Relaxed structures from a DFT study of interstitial O near the interface of amorphous SiO2 on amorphous InGaZnO4

They can include metastable forms and reference structures, such as a clean host or a free molecule. Learned potentials proposed many of the starting structures, and made any amorphous part.

A periodic cell (Ga40In40O301Si70Zn40, charge +1, net moment 1 μB), relaxed in HSE06:
491
Lattice="11 11 0 -11 11 0 0 0 26.3236" pbc="T T T"
O -4.118 4.567 0.023
Si -1.694 10.086 0.091
Si 9.318 10.094 0.089
O -3.384 9.976 0.169
O 7.629 9.989 0.182
O -1.252 11.561 0.389
O 9.767 11.572 0.359
O -4.297 12.911 0.406
O 6.727 12.912 0.411
O 1.558 7.52 0.541
O -6.364 14.791 0.543
O 1.555 18.503 0.521
Zn -2.153 2.165 0.575
Zn 0.442 5.833 0.623
Zn -2.158 13.163 0.593
O 4.648 14.773 0.554
Zn 0.444 16.807 0.585
O 2.174 2.519 0.714
Ga -4.728 11.169 0.717
Ga 6.277 11.175 0.726
O 2.166 13.521 0.721
O -8.84 10.477 0.811
O 2.17 10.484 0.82
In -5.614 5.812 0.927
In 5.417 5.817 0.947
O -1.463 6.073 1.012
O -1.456 17.057 0.997
O -4.345 7.46 1.107
O 6.693 7.455 1.115
O -1.013 9.059 1.171
O -0.995 20.072 1.168
In -2.387 7.621 1.893
Ga 0.921 8.728 1.946
In -2.344 18.611 1.896
Ga 0.929 19.724 1.928
Zn 2.996 3.892 1.988
Zn 2.985 14.89 1.988
O -1.946 3.234 2.162
O 1.05 4.744 2.2
In -9.089 12.019 2.2
In 1.91 12.025 2.203
O -1.955 14.232 2.181
O 1.044 15.743 2.194
O -4.96 10.783 2.473
O 6.039 10.788 2.48
O 4.32 5.416 2.683
O 4.312 16.414 2.678
Zn -6.391 9.394 2.753
Zn 4.603 9.401 2.752
Ga -0.314 3.616 2.865
O -8.293 8.473 2.851
O 2.708 8.479 2.86
Ga -0.318 14.616 2.867
O -0.04 7.492 3.101
O -10.254 10.265 3.116
O 0.744 10.269 3.12
O -0.049 18.495 3.092
O -5.016 13.844 3.19
O 5.989 13.845 3.188
O 0.432 2.008 3.297
O 0.433 13.012 3.307
O -7.494 10.945 3.357
O 3.506 10.951 3.366
O -7.885 13.539 3.437
O 3.118 13.543 3.442
Zn -3.151 13.506 3.473
Zn 7.855 13.504 3.454
O -2.846 8.563 3.668
O 8.164 8.564 3.661
Zn 3.654 7.003 3.765
Ga -5.454 15.512 3.811
Ga 5.546 15.513 3.803
Zn 3.651 17.998 3.761
O -3.992 5.617 3.928
Zn 0.788 5.912 3.925
Zn -3.598 10.313 3.86
Zn 7.407 10.311 3.855
O -3.991 16.615 3.928
Zn 0.788 16.913 3.909
In -5.97 12.209 4.02
In 5.035 12.212 4.023
Ga -8.772 9.867 4.169
Ga 2.227 9.873 4.177
O -2.455 11.852 4.243
O 8.549 11.854 4.231
O -5.87 8.213 4.274
O 5.135 8.22 4.273
O -0.653 4.527 4.497
O -0.651 15.531 4.5
In -0.37 0.63 4.648
In -0.372 11.631 4.652
In -1.058 8.175 4.791
In -1.055 19.178 4.792
O 2.411 6.142 4.947
Zn -4.169 7.4 4.868
Zn 6.836 7.404 4.857
O 2.405 17.142 4.943
Ga -8.449 13.21 5.173
Ga 2.551 13.209 5.175
O -4.849 10.893 5.268
O 6.162 10.897 5.27
In -2.598 4.948 5.383
O -9.27 11.566 5.392
O 1.728 11.566 5.397
In -2.595 15.952 5.383
O -6.248 15.584 5.467
O 4.752 15.584 5.462
O -3.711 14.177 5.593
O 7.287 14.174 5.592
O -8.38 9.021 5.716
O 2.619 9.021 5.721
O -0.449 9.851 5.72
O -0.447 20.854 5.721
O -2.415 6.959 5.832
O -2.416 17.964 5.831
O -6.754 12.887 5.903
O 4.247 12.887 5.905
Zn -5.951 9.319 5.981
Zn 5.055 9.322 5.981
O 0.183 7.02 6.11
O 0.182 18.025 6.112
O -0.901 1.87 6.301
O 1.857 3.567 6.25
Zn -0.135 3.662 6.335
Ga 3.139 4.982 6.297
O -0.899 12.872 6.306
O 1.859 14.565 6.255
Zn -0.134 14.665 6.335
Ga 3.139 15.981 6.292
In -3.074 12.268 6.363
In 7.922 12.264 6.354
Ga 1.885 7.535 6.529
Ga 1.886 18.535 6.527
Ga -5.363 14.532 6.749
Ga 5.637 14.53 6.746
O -4.773 7.956 6.962
O 6.226 7.956 6.962
O -1.555 4.793 7.287
In -9.012 10.493 7.254
In 1.989 10.492 7.259
O -1.556 15.797 7.289
O -2.829 10.52 7.442
O 8.171 10.521 7.443
O 2.984 6.383 7.457
Ga -0.991 6.631 7.515
O 2.987 17.383 7.453
Ga -0.989 17.634 7.517
Zn -0.964 9.838 7.597
O -6.76 10.158 7.566
O 4.242 10.158 7.565
Ga -6.506 11.979 7.643
Ga 4.496 11.979 7.646
O -4.881 12.846 7.606
O 6.121 12.844 7.605
Zn -0.965 20.84 7.599
O -4.416 4.914 7.683
O -4.418 15.915 7.686
Ga -3.476 8.859 7.885
Ga 7.524 8.858 7.883
O -7.018 14.894 7.905
O 3.984 14.894 7.903
O 1.583 8.628 8.192
O -8.265 12.267 8.17
O 2.735 12.266 8.171
O 1.587 19.628 8.191
Zn -0.645 1.664 8.334
O -1.786 8.135 8.258
Zn -0.645 12.665 8.339
O -1.786 19.137 8.26
Zn -5.298 6.63 8.395
Zn 5.7 6.634 8.395
O -10.691 10.991 8.45
O -2.525 13.233 8.443
O 8.477 13.231 8.443
Ga 2.387 3.021 8.468
O 0.307 10.99 8.452
Ga 2.387 14.022 8.464
Ga -3.04 4.031 8.6
Ga -3.039 15.034 8.603
O 0.556 3.261 8.74
O 0.555 14.261 8.738
O 0.356 6.17 8.795
O 0.359 17.17 8.793
In 2.29 6.971 9.408
Ga -4.209 12.495 9.402
Ga 6.799 12.486 9.398
In 2.294 17.968 9.405
O -6.645 7.64 9.504
O 4.352 7.64 9.505
O -4.16 9.133 9.588
O 6.839 9.127 9.588
Ga -0.22 4.681 9.662
In -6.257 9.623 9.702
In 4.743 9.623 9.702
O -5.982 11.719 9.676
O 5.021 11.717 9.675
Ga -0.218 15.682 9.662
Zn -6.18 15.091 9.826
Zn 4.82 15.085 9.824
O -2.053 4.879 9.931
O -4.385 14.311 9.933
O 6.616 14.306 9.929
O -2.052 15.88 9.932
Zn 0.917 9.642 9.989
Zn 0.922 20.637 9.985
O -7.886 14.014 10.258
O 3.114 14.013 10.255
O -4.695 6.141 10.434
O -4.698 17.14 10.435
O 3.494 5.559 10.575
O 3.499 16.557 10.57
O -8.141 10.121 10.748
O 2.855 10.121 10.745
O 10.304 10.336 10.85
O -3.343 11.731 10.829
O 7.663 11.721 10.829
In -2.662 9.708 10.879
In 8.344 9.687 10.877
O -0.699 10.342 10.857
In -7.838 12.117 11.01
In 3.159 12.117 11.009
O 1.389 7.99 11.102
O 1.395 18.988 11.099
Ga -3.062 5.831 11.219
Ga -3.063 16.832 11.218
O 0.535 4.961 11.329
Ga -6.213 6.731 11.316
Ga 4.785 6.734 11.315
O 0.539 15.961 11.325
O -1.224 2.493 11.442
O -1.222 13.492 11.448
Zn 2.371 4.281 11.529
Zn 2.375 15.281 11.528
O -2.004 7.252 11.677
O -2.005 18.256 11.671
Ga -0.406 0.882 11.844
In -3.249 13.658 11.807
In 7.746 13.658 11.797
Ga -0.404 11.883 11.86
O 1.29 1.573 11.997
O 1.292 12.571 12
O -6.248 8.476 12.071
O 4.744 8.476 12.072
In 0.13 6.893 12.348
In 0.138 17.891 12.348
O -5.26 13.494 12.366
O 5.737 13.488 12.358
Zn -0.424 3.818 12.618
O -3.391 4.623 12.575
Zn -0.418 14.822 12.622
O -3.389 15.629 12.578
In -8.297 8.9 12.726
In 2.697 8.901 12.727
O -3.432 9.482 12.788
O 7.567 9.471 12.786
O 4.578 5.7 13.077
O -7.374 12.135 13.079
O 3.625 12.13 13.076
O 4.58 16.703 13.075
O 2.196 6.845 13.391
O -1.06 11.023 13.425
O 9.944 11.03 13.413
O 2.203 17.849 13.391
O 2.47 4.161 13.464
Zn -2.484 7.909 13.513
Ga -5.235 9.189 13.526
Ga 5.756 9.188 13.528
Si 5.136 12.532 13.549
O 2.473 15.162 13.46
Zn -2.484 18.898 13.515
Si -5.863 12.536 13.554
O -0.758 5.476 13.655
O -0.594 8.363 13.71
O -5.058 11.126 13.681
O 5.938 11.119 13.672
Zn -3.079 11.195 13.73
Zn 7.917 11.191 13.694
O -0.738 16.479 13.658
O -0.591 19.37 13.695
O -9.618 10.111 13.762
O 1.378 10.105 13.766
Si 3.131 5.614 13.892
In -5.02 15.222 13.893
In 5.972 15.221 13.889
Si 3.133 16.614 13.897
In 1.922 2.053 13.995
O -2.754 13.085 14.007
In 1.927 13.057 14
O 8.241 13.077 13.998
Si -0.153 20.858 14.14
O -0.128 2.674 14.161
Si -0.155 9.854 14.156
O -0.121 13.671 14.157
O -4.292 7.784 14.426
O 6.685 7.777 14.412
O -6.897 9.208 14.522
O 4.091 9.2 14.529
O -5.861 13.542 14.79
O 5.144 13.538 14.785
Si -1.527 2.522 14.97
Si -1.515 13.529 14.978
Si -1.243 5.419 15.188
Si -1.225 16.433 15.194
O -2.327 17.624 15.411
O -1.911 3.995 15.545
O -4.628 5.316 15.511
O 3.426 5.641 15.486
O -2.315 6.618 15.458
O -1.893 15.007 15.54
O -4.648 16.322 15.522
O 3.435 16.631 15.486
Si -3.963 6.731 15.633
Si -3.967 17.734 15.619
O -0.628 10 15.716
O -0.636 21.007 15.7
O -8.892 12.991 15.974
O 2.137 12.983 15.97
O 0.054 5.604 16.129
Si -6.92 9.679 16.083
Si 4.067 9.677 16.089
O 0.045 16.673 16.146
O -1.284 1.528 16.222
O -1.265 12.526 16.215
O -5.61 10.597 16.297
O 5.377 10.6 16.287
O -8.237 10.498 16.514
O 2.754 10.488 16.537
O 7.889 10.748 16.486
O -3.09 10.757 16.497
Si 9.491 10.983 16.632
Si -1.482 10.99 16.659
Si 3.64 5.129 17.004
O 6.698 7.406 17.047
Si 3.605 16.113 17.013
O -4.323 7.386 17.062
O -6.752 8.45 17.099
O 4.256 8.449 17.111
Si -8.513 11.98 17.13
Si 2.491 11.984 17.145
O -6.598 14.733 17.069
O 4.408 14.736 17.078
Si -4.475 11.178 17.259
Si 6.506 11.18 17.252
O -4.678 12.777 17.413
O 6.33 12.779 17.409
Si 0.622 5.503 17.605
O 2.108 15.95 17.629
Si 0.591 16.501 17.639
O 2.143 4.996 17.658
Si -5.719 7.489 17.876
Si 5.311 7.496 17.87
Si -6.032 13.514 17.93
Si 4.974 13.519 17.941
O 4.51 6.103 17.962
O -7.214 12.418 18.012
O 3.807 12.405 18.011
O 4.467 17.107 17.965
O -1.044 10.743 18.185
O 9.918 10.732 18.163
O -9.714 11.909 18.224
O 1.292 11.926 18.227
O 0.494 6.982 18.255
O 0.565 17.986 18.295
O -0.298 4.48 18.516
O -0.39 15.535 18.498
O -4.53 10.535 18.741
O 6.445 10.531 18.735
Si -0.047 0.601 19.031
Si -0.06 11.705 19.042
O -5.255 8.075 19.325
O 5.768 8.061 19.328
O -0.911 13.057 19.274
O -0.849 1.996 19.362
O -5.665 14.079 19.415
O 5.374 14.075 19.419
O 2.556 8.024 19.607
O 2.589 19.13 19.596
Si -0.744 3.526 19.688
Si 1.073 7.402 19.683
Si 1.182 18.339 19.728
Si -0.657 14.564 19.757
Si -5.13 9.598 19.9
Si 5.855 9.59 19.896
O 4.31 9.9 20.303
O -6.655 9.959 20.331
O 3.145 4.085 20.449
O -10.715 10.895 20.419
O 1.173 5.993 20.515
O 0.115 8.416 20.472
O 0.294 11.038 20.464
O 3.12 14.883 20.479
O 1.449 16.973 20.521
O 0.185 19.283 20.583
O -1.84 4.091 20.697
O 0.636 14.504 20.71
Si -6.254 14.838 20.679
Si 4.709 14.809 20.674
O -1.902 15.083 20.675
O 0.722 3.506 20.758
Si 3.307 8.77 20.848
O 5.316 5.334 20.895
Si -7.662 8.82 20.86
O 5.221 16.338 20.854
Si 1.899 4.75 21.145
Si 1.792 15.524 21.102
O -4.273 9.774 21.248
Si 0.593 9.726 21.327
O 6.689 9.791 21.253
O 0.995 2.383 21.415
Si 0.623 20.637 21.36
O -6.948 7.649 21.729
O 4.018 7.589 21.718
O 2.158 9.52 21.695
O -8.805 9.559 21.731
O -6.058 13.978 22.023
O 5.02 13.991 22.027
Si -6 6.388 22.059
Si 5.048 6.399 22.082
Si -2.17 3.971 22.3
Si -2.193 14.953 22.259
O -4.529 6.93 22.399
O 6.488 6.995 22.416
O -3.482 14.024 22.512
O 7.588 13.999 22.53
O 1.951 4.865 22.713
O -0.179 9.802 22.717
O 1.916 15.722 22.693
O -0.157 20.806 22.738
O -2.116 8.042 22.831
Si -4.242 10.355 22.773
Si 6.765 10.355 22.783
O -2.082 19.027 22.829
O -4.933 11.816 22.887
O 6.101 11.824 22.917
O -0.8 3.476 22.999
O -2.456 5.426 22.954
Si -4.897 13.413 23.002
Si 6.143 13.419 23.016
O -0.868 14.417 23.006
O -2.482 16.404 22.965
O -2.663 10.61 23.083
O 8.352 10.59 23.059
Si -3.159 6.883 23.203
Si -3.131 17.875 23.207
O 4.362 16.564 23.324
O 4.414 5.566 23.351
Si -1.577 9.471 23.407
Si 9.439 9.458 23.406
O -4.879 9.333 23.822
O 6.125 9.346 23.841
Si 2.913 16.072 23.897
Si 2.974 5.099 23.953
O -5.225 13.892 24.514
O 5.825 13.916 24.521
Si -0.426 3.491 24.595
Si -0.447 14.462 24.573
O 2.364 17.362 24.724
O 0.734 2.397 24.821
O 2.966 3.697 24.753
O 2.417 6.364 24.786
O -3.423 6.899 24.808
O 0.728 13.386 24.826
O 2.965 14.714 24.789
O -3.405 17.908 24.81
O -1.322 9.407 24.988
O -1.33 20.401 24.99
O -8.173 9.1 25.073
O 2.842 9.109 25.089
O -8.027 11.937 25.089
O 2.979 11.949 25.097
O -0.103 4.975 25.185
O -0.122 15.956 25.159
O -1.87 3.219 25.306
O -1.874 14.198 25.333
Si 2.246 2.377 25.426
Si 2.239 13.389 25.428
In -4.818 8.46 25.632
In 6.219 8.462 25.645
In -2.307 5.298 25.681
In -2.301 16.281 25.66
Si 2.75 18.594 25.709
Si 2.775 7.619 25.757
Si -7.834 10.497 25.873
Si 3.176 10.515 25.882
Si -5.058 14.23 26.089
Si 5.959 14.232 26.102
O -6.697 7.296 26.186
O 4.324 7.325 26.239
O -6.226 10.331 26.304
O 4.782 10.347 26.313
O -4.129 15.564 26.316

A periodic cell (Ga40In40O301Si70Zn40), relaxed in HSE06:
491
Lattice="11 11 0 -11 11 0 0 0 26.3236" pbc="T T T"
O -4.175 15.556 0.031
Si -1.715 10.06 0.095
Si 9.339 10.064 0.102
O -6.285 10.236 0.064
O -3.406 9.931 0.173
O 7.65 9.93 0.187
O -1.282 11.534 0.399
O 9.778 11.536 0.428
O -4.31 12.859 0.418
O 6.771 12.883 0.402
O 1.51 7.559 0.462
Zn -2.125 2.149 0.565
Zn 0.437 5.804 0.583
Zn -2.172 13.144 0.586
O -6.374 14.696 0.586
O 4.684 14.702 0.572
O 1.563 18.396 0.553
O 2.136 2.338 0.736
Ga -4.752 11.116 0.727
Ga 6.332 11.149 0.738
Zn 0.347 16.802 0.658
In 5.262 5.8 0.828
O 2.16 13.577 0.76
In -5.61 5.742 0.925
O -8.916 10.29 0.877
O 2.26 10.573 0.854
O -1.472 6.056 0.985
O -1.569 17.074 0.998
O -4.383 7.425 1.111
O 6.51 7.479 1.071
O -1.037 9.035 1.182
O -1.002 20.015 1.172
In -2.508 18.644 1.811
Zn 2.988 3.798 1.938
In -2.42 7.587 1.869
Ga 0.892 8.683 1.949
Ga 0.963 19.694 1.914
Zn 2.96 14.904 2.036
O -1.938 3.207 2.168
O 1.056 4.696 2.16
In 1.93 12.048 2.238
O -1.967 14.202 2.186
O 1.003 15.724 2.23
In -9.117 11.921 2.252
O -4.964 10.752 2.49
O 6.054 10.763 2.488
O 4.297 5.401 2.646
O 4.309 16.367 2.688
O 2.707 8.449 2.833
Zn -6.38 9.348 2.758
Zn 4.615 9.377 2.754
Ga -0.302 3.576 2.861
O -8.257 8.427 2.867
Ga -0.341 14.586 2.893
O -0.032 7.444 3.095
O 0.746 10.234 3.11
O 0.025 18.468 3.098
O -5.026 13.818 3.197
O 5.994 13.802 3.208
O 0.743 21.216 3.163
O 0.43 1.973 3.331
O 0.421 12.986 3.325
O -7.498 10.899 3.374
O 3.522 10.921 3.4
O -7.892 13.495 3.44
Zn 7.863 13.464 3.441
Zn -3.164 13.477 3.476
O 3.107 13.53 3.474
O 8.142 8.537 3.63
Zn 3.655 6.975 3.744
O -2.847 8.53 3.654
Ga -5.469 15.504 3.767
Ga 5.549 15.472 3.813
Zn 3.667 17.955 3.784
O -3.991 5.58 3.92
Zn 0.805 5.865 3.901
Zn -3.596 10.283 3.869
Zn 7.413 10.29 3.875
O -4.007 16.599 3.934
Zn 0.793 16.883 3.94
In -5.978 12.181 4.024
In 5.042 12.179 4.054
Ga -8.761 9.797 4.186
Ga 2.229 9.833 4.16
O -2.46 11.826 4.249
O 8.549 11.833 4.25
O -5.858 8.179 4.298
O 5.127 8.198 4.285
O -0.636 4.497 4.492
O -0.664 15.498 4.525
In -0.37 0.596 4.679
In -0.379 11.598 4.658
In -1.052 19.141 4.735
In -1.06 8.136 4.773
O 2.412 6.12 4.936
Zn -4.163 7.367 4.867
Zn 6.83 7.383 4.861
O 2.419 17.101 4.964
Ga -8.456 13.18 5.178
Ga 2.545 13.179 5.206
O -4.848 10.869 5.277
O 6.173 10.867 5.293
In -2.584 4.916 5.368
O -9.272 11.535 5.418
O 1.714 11.54 5.407
O -6.254 15.555 5.441
In -2.61 15.934 5.38
O 4.757 15.552 5.473
O -3.71 14.15 5.596
O 7.289 14.157 5.613
O -8.368 8.983 5.741
O 2.617 8.998 5.713
O -0.471 9.814 5.708
O -0.497 20.81 5.716
O -2.419 6.927 5.819
O -2.412 17.95 5.81
O 4.239 12.85 5.925
O -6.758 12.861 5.909
Zn -5.941 9.296 6
Zn 5.049 9.299 5.996
O 0.18 6.996 6.103
O 0.181 18.001 6.099
O -0.902 1.848 6.321
O 1.859 3.544 6.257
Zn -0.133 3.638 6.344
Ga 3.145 4.962 6.286
O -0.903 12.84 6.317
O 1.856 14.537 6.29
Ga 3.149 15.954 6.316
In -3.077 12.245 6.368
In 7.923 12.246 6.371
Zn -0.148 14.637 6.35
Ga 1.882 7.511 6.519
Ga 1.879 18.502 6.542
Ga -5.362 14.513 6.731
Ga 5.651 14.52 6.765
O -4.767 7.944 6.988
O 6.234 7.95 6.979
O -1.555 4.774 7.284
In -8.998 10.469 7.274
In 1.997 10.47 7.26
O -1.57 15.783 7.29
O 2.989 6.366 7.447
Ga -0.99 6.609 7.511
O -2.824 10.508 7.462
O 8.174 10.521 7.487
O 2.988 17.36 7.473
Ga -0.997 17.62 7.501
Zn -0.96 9.809 7.588
O -6.756 10.144 7.581
O 4.237 10.142 7.58
O -4.881 12.832 7.608
O 6.12 12.83 7.617
Zn -0.963 20.806 7.597
O -4.419 4.909 7.699
Ga -6.506 11.966 7.653
Ga 4.492 11.964 7.671
O -4.425 15.902 7.675
Ga -3.473 8.849 7.91
Ga 7.524 8.856 7.911
O -7.017 14.878 7.894
O 3.986 14.872 7.91
O 1.576 8.607 8.18
O 2.727 12.248 8.191
O -8.266 12.251 8.187
O 1.575 19.606 8.194
O -1.785 8.111 8.253
O -1.792 19.112 8.261
Zn -0.651 1.639 8.351
Zn -5.299 6.626 8.414
Zn 5.699 6.623 8.395
O 0.305 10.964 8.45
Zn -0.654 12.638 8.35
Ga 2.383 3.011 8.456
O -10.694 10.965 8.453
O -2.527 13.226 8.453
O 8.477 13.228 8.458
Ga 2.374 14.008 8.46
Ga -3.038 4.028 8.61
Ga -3.044 15.029 8.601
O 0.55 3.244 8.742
O 0.541 14.243 8.75
O 0.364 6.149 8.783
O 0.358 17.153 8.78
In 2.29 6.963 9.399
Ga -4.206 12.491 9.406
Ga 6.799 12.489 9.408
In 2.286 17.96 9.417
O -6.653 7.64 9.516
O 4.348 7.638 9.5
O -4.153 9.129 9.614
O 6.845 9.128 9.618
Ga -0.218 4.67 9.663
In -6.252 9.62 9.727
In 4.748 9.616 9.732
O -5.981 11.714 9.685
O 5.017 11.713 9.687
Ga -0.225 15.676 9.662
Zn -6.186 15.082 9.816
Zn 4.814 15.076 9.834
O -2.05 4.89 9.929
O -4.39 14.31 9.93
O 6.614 14.307 9.937
O -2.058 15.884 9.931
Zn 0.908 9.639 9.989
Zn 0.909 20.641 9.999
O -7.892 14.016 10.25
O 3.101 14.014 10.255
O -4.695 6.149 10.441
O -4.695 17.148 10.428
O 3.5 5.555 10.566
O 3.501 16.553 10.579
O -8.149 10.122 10.753
O 2.849 10.122 10.755
O -3.345 11.733 10.839
O 7.654 11.732 10.842
In -2.66 9.711 10.911
In 8.339 9.713 10.914
O -0.7 10.354 10.863
O 10.3 10.355 10.871
In -7.85 12.12 11.007
In 3.145 12.12 11.01
O 1.387 7.992 11.088
O 1.385 18.993 11.099
Ga -3.059 5.838 11.222
Ga -3.062 16.842 11.217
O 0.536 4.969 11.324
Ga -6.214 6.735 11.323
Ga 4.786 6.734 11.311
O 0.534 15.972 11.323
O -1.226 13.504 11.447
O -1.227 2.503 11.45
Zn 2.371 4.284 11.525
Zn 2.367 15.282 11.532
O -2.01 7.267 11.679
O -2.01 18.267 11.683
In -3.253 13.662 11.811
In 7.746 13.654 11.821
Ga -0.408 0.897 11.873
Ga -0.408 11.896 11.866
O 1.29 1.587 12.002
O 1.287 12.587 12.006
O -6.246 8.49 12.069
O 4.758 8.492 12.052
In 0.133 6.907 12.346
O -5.266 13.505 12.361
O 5.729 13.514 12.36
In 0.133 17.906 12.354
Zn -0.43 3.841 12.62
O -3.386 4.631 12.578
Zn -0.426 14.836 12.62
O -3.392 15.636 12.573
In -8.297 8.913 12.732
In 2.7 8.916 12.724
O -3.424 9.491 12.822
O 7.584 9.495 12.83
O 4.58 5.717 13.07
O -7.378 12.141 13.071
O 3.619 12.146 13.075
O 4.581 16.715 13.079
O 2.205 6.864 13.382
O -1.064 11.042 13.428
O 9.942 11.043 13.44
O 2.204 17.861 13.386
O 2.474 4.177 13.456
Zn -2.485 7.902 13.531
Ga -5.239 9.201 13.534
Ga 5.765 9.204 13.517
Si -5.869 12.546 13.549
Si 5.13 12.55 13.545
O 2.472 15.175 13.464
Zn -2.483 18.902 13.534
O -0.744 5.501 13.657
O -0.592 8.381 13.699
O -5.061 11.139 13.676
O 5.942 11.145 13.662
O -0.743 16.493 13.656
O -0.589 19.383 13.71
O -9.618 10.123 13.758
O 1.375 10.122 13.759
Zn -3.083 11.206 13.769
Zn 7.921 11.201 13.807
Si 3.134 5.629 13.892
In -5.028 15.23 13.888
In 5.976 15.233 13.895
Si 3.134 16.627 13.898
In 1.93 2.074 14.003
O -2.756 13.103 14.012
In 1.925 13.07 14.011
O 8.249 13.104 14.021
O -0.118 2.696 14.15
Si -0.156 9.869 14.152
O -0.124 13.689 14.153
Si -0.147 20.871 14.158
O -4.327 7.774 14.412
O 6.664 7.772 14.402
O -6.903 9.226 14.523
O 4.095 9.242 14.497
O -5.873 13.553 14.783
O 5.131 13.552 14.783
Si -1.507 2.558 14.981
Si -1.515 13.548 14.979
Si -1.223 5.462 15.197
Si -1.228 16.453 15.195
O -2.329 6.649 15.418
O -2.334 17.643 15.405
O -1.882 4.033 15.547
O -4.625 5.316 15.523
O 3.433 5.647 15.48
O -1.888 15.025 15.546
O -4.632 16.313 15.516
O 3.435 16.652 15.486
Si -3.975 6.74 15.625
Si -3.979 17.736 15.613
O -0.632 10.013 15.711
O -0.604 21.024 15.723
O -8.873 13.014 15.974
O 2.104 13.012 15.986
O 0.052 5.712 16.138
Si -6.924 9.7 16.086
Si 4.076 9.709 16.062
O 0.045 16.704 16.138
O -1.237 1.559 16.217
O -1.259 12.541 16.211
O -5.605 10.606 16.294
O 5.402 10.608 16.272
O 7.921 10.807 16.414
O -8.232 10.525 16.516
O 2.77 10.529 16.506
O -3.096 10.784 16.475
Si 9.529 11.022 16.645
Si -1.487 11.006 16.651
Si 3.606 5.137 17.011
O 6.679 7.404 17.039
Si 3.604 16.135 17.015
O -4.325 7.406 17.05
O -6.755 8.466 17.098
O 4.247 8.463 17.054
Si -8.511 12.008 17.144
O -6.598 14.758 17.081
O 4.4 14.756 17.073
Si 6.541 11.215 17.212
Si 2.484 12.004 17.15
Si -4.477 11.201 17.257
O -4.681 12.798 17.408
O 6.326 12.808 17.374
O 2.107 4.986 17.63
Si 0.591 5.541 17.634
O 2.105 15.981 17.627
Si 0.587 16.527 17.633
Si 5.282 7.519 17.849
Si -5.716 7.51 17.873
Si -6.028 13.544 17.949
Si 4.977 13.539 17.932
O 4.468 6.138 17.953
O -7.204 12.437 18.018
O 3.805 12.43 18.004
O 4.472 17.126 17.963
O -1.062 10.759 18.176
O 9.918 10.785 18.183
O -9.718 11.921 18.214
O 1.294 11.908 18.241
O 0.561 7.024 18.289
O 0.557 18.006 18.296
O -0.396 4.572 18.483
O -0.393 15.552 18.48
O -4.516 10.55 18.738
O 6.545 10.562 18.689
Si -0.065 0.714 19.044
Si -0.074 11.709 19.043
O -0.878 2.089 19.292
O -5.244 8.092 19.318
O 5.746 8.129 19.284
O -0.91 13.076 19.258
O -5.623 14.11 19.419
O 5.386 14.091 19.407
O 2.589 8.233 19.528
O 2.595 19.116 19.599
Si 1.194 7.429 19.701
Si -0.638 14.578 19.742
Si 1.16 18.378 19.73
Si -0.642 3.604 19.75
Si 5.892 9.656 19.845
Si -5.126 9.616 19.897
O 4.365 10.075 20.217
O -6.657 9.972 20.306
O 3.149 14.993 20.406
O 3.146 3.947 20.474
O 1.502 6.076 20.518
O 0.202 8.391 20.537
O -10.72 11.023 20.451
O 0.228 11.035 20.469
O 0.176 19.385 20.522
O 1.372 17.018 20.564
O 0.66 3.595 20.689
O -1.884 4.117 20.676
O 0.681 14.503 20.658
Si 4.728 14.848 20.654
Si -6.262 14.876 20.67
O -1.849 15.117 20.691
O 5.224 5.42 20.799
Si -7.664 8.839 20.849
Si 3.346 8.957 20.768
O 5.272 16.364 20.852
Si 1.822 4.607 21.074
Si 1.804 15.556 21.066
O 6.729 9.8 21.208
Si 0.617 9.746 21.338
O -4.286 9.781 21.256
Si 0.619 20.725 21.33
O 4.119 7.805 21.613
O -6.936 7.674 21.721
O -8.809 9.594 21.702
O 2.207 9.68 21.656
Si -5.976 6.419 22.048
Si 5.043 6.532 21.952
O 4.991 14.018 22.015
O -5.929 14.091 22.035
Si -2.167 3.968 22.259
O 6.535 6.996 22.307
Si -2.137 14.964 22.274
O -4.513 6.973 22.402
O -3.371 13.973 22.527
O 7.565 14.019 22.517
O 1.939 4.784 22.674
O -0.151 9.811 22.737
Si 6.763 10.362 22.741
O 1.961 15.671 22.659
O -0.161 20.827 22.717
O -2.087 8.033 22.828
Si -4.244 10.368 22.782
O 6.094 11.829 22.845
O -4.915 11.84 22.87
O -2.064 19.018 22.861
O -0.829 3.441 22.996
O -2.464 5.41 22.986
Si -4.823 13.437 22.999
Si 6.133 13.424 22.982
O -0.798 14.47 23.025
O -2.483 16.398 22.999
O -2.659 10.591 23.086
O 8.34 10.579 23.079
O 4.337 5.809 23.241
Si -3.138 6.88 23.196
Si -3.145 17.879 23.188
O 4.379 16.592 23.31
Si -1.557 9.465 23.406
Si 9.451 9.465 23.407
Si 2.842 5.493 23.777
O 6.09 9.349 23.776
O -4.907 9.378 23.849
Si 2.937 16.065 23.862
O 2.192 6.832 24.387
O -5.115 13.901 24.522
O 5.816 13.864 24.509
Si -0.443 3.475 24.57
Si -0.439 14.489 24.607
O -7.823 14.166 24.681
O 2.316 17.322 24.672
O -3.422 6.915 24.802
O 3.002 14.752 24.807
O -3.485 17.905 24.783
O 0.675 2.353 24.862
O 0.751 13.434 24.874
O -1.324 9.395 24.994
O -1.283 20.425 24.988
O 2.841 4.499 25.105
O -8.194 8.966 25.091
O 2.819 9.283 25.069
O -8.192 11.676 25.098
O 3.049 12.052 25.129
O -0.121 4.968 25.154
O -0.165 15.982 25.213
O -1.874 3.204 25.314
O -1.881 14.19 25.33
Si -8.847 13.117 25.46
Si 2.265 13.456 25.469
In -2.305 5.287 25.634
Si 2.665 7.766 25.622
In -4.838 8.409 25.615
In 6.118 8.471 25.577
In -2.364 16.271 25.638
Si 2.73 18.468 25.72
Si -7.895 10.317 25.939
Si 3.229 10.622 25.9
O 4.19 7.294 26.061
Si -5.06 14.19 26.108
Si 5.982 14.189 26.083
O -6.71 7.177 26.166
O -4.113 4.543 26.304
O 4.835 10.364 26.284
